Relaxed point defects in AcBaAl4 (P6/mmm)

Each is one defect in a periodic cell, named by the atoms that it adds and removes. Nearby atoms may have rearranged, and its site needn't be the most stable one. Unless it was free, the lattice is the bulk crystal's, which may come from another functional.

One interstitial H atom (Ac3Al12Ba3H), relaxed in r2SCAN with the lattice free:
19
Lattice="-6.8303 -3.9435 0 6.8303 -3.9435 0 0 0 9.9353" pbc="T T T"
Ac 0.037 -7.813 0.024
Ac -2.201 -3.938 0.024
Ac 2.274 -3.938 0.024
H 0.037 -5.229 0.436
Al 0.037 -5.229 2.257
Al -2.272 -6.562 2.362
Al -4.517 -5.229 2.358
Al 4.59 -5.229 2.358
Al -4.485 -2.619 2.362
Al 0.037 -2.564 2.362
Ba 0.037 -7.854 4.976
Ba -2.237 -3.917 4.976
Ba 2.31 -3.917 4.976
Al -2.248 -6.548 7.622
Al -4.517 -5.229 7.618
Al 0.037 -5.229 7.625
Al 4.59 -5.229 7.618
Al -4.509 -2.605 7.622
Al 0.037 -2.591 7.622
